Relaxed point defects in TiTa2C3 (Immm)

Each is one defect in a periodic cell, named by the atoms that it adds and removes. Nearby atoms may have rearranged, and its site needn't be the most stable one. Unless it was free, the lattice is the bulk crystal's, which may come from another functional.

One interstitial H atom (C24HTa16Ti8), relaxed in r2SCAN with the lattice free:
49
Lattice="12.553 0 0 -18.8295 0.0058 -4.4203 -18.8295 9.4009 -0.0122" pbc="T T T"
Ta -18.828 6.25 -4.387
H -12.552 5.306 -2.745
Ta -10.977 1.529 -2.23
Ta -7.85 1.545 -2.226
Ta -4.701 1.545 -2.226
Ta -1.573 1.529 -2.23
C -15.706 3.134 -2.223
C -9.398 3.134 -2.223
C -6.275 3.138 -2.227
C -12.552 3.15 -2.226
Ti -14.249 4.637 -2.189
Ti -10.855 4.637 -2.189
Ti -17.271 4.684 -2.249
Ti -7.833 4.684 -2.249
C -21.963 6.239 -2.232
C -18.828 6.244 -2.241
C -15.694 6.239 -2.232
C -12.552 6.291 -2.211
Ta -20.407 7.85 -2.249
Ta -17.25 7.85 -2.249
Ta -23.512 7.859 -2.237
Ta -14.145 7.859 -2.237
C -28.247 9.397 -2.242
C -25.105 9.381 -2.241
C -21.963 9.397 -2.242
C -18.828 9.399 -2.246
Ta -6.275 6.281 -0.144
C -1.565 1.535 -0.021
C 1.567 1.535 -0.021
C 4.716 1.536 -0.015
C 7.839 1.536 -0.015
Ta -3.14 3.128 -0.014
Ta 0.001 3.142 -0.033
Ta 3.142 3.128 -0.014
Ta -6.275 3.155 -0.005
C -7.838 4.693 -0.01
C -4.712 4.693 -0.01
C -1.571 4.686 -0.025
C 1.574 4.686 -0.025
Ta -9.402 6.231 -0.023
Ta -3.148 6.231 -0.023
C -14.12 7.841 -0.039
C -10.984 7.841 -0.039
C -7.84 7.848 -0.028
C -4.71 7.848 -0.028
Ti -18.828 9.393 -0.019
Ti -15.693 9.383 -0.031
Ti -12.552 9.396 -0.046
Ti -9.411 9.383 -0.031
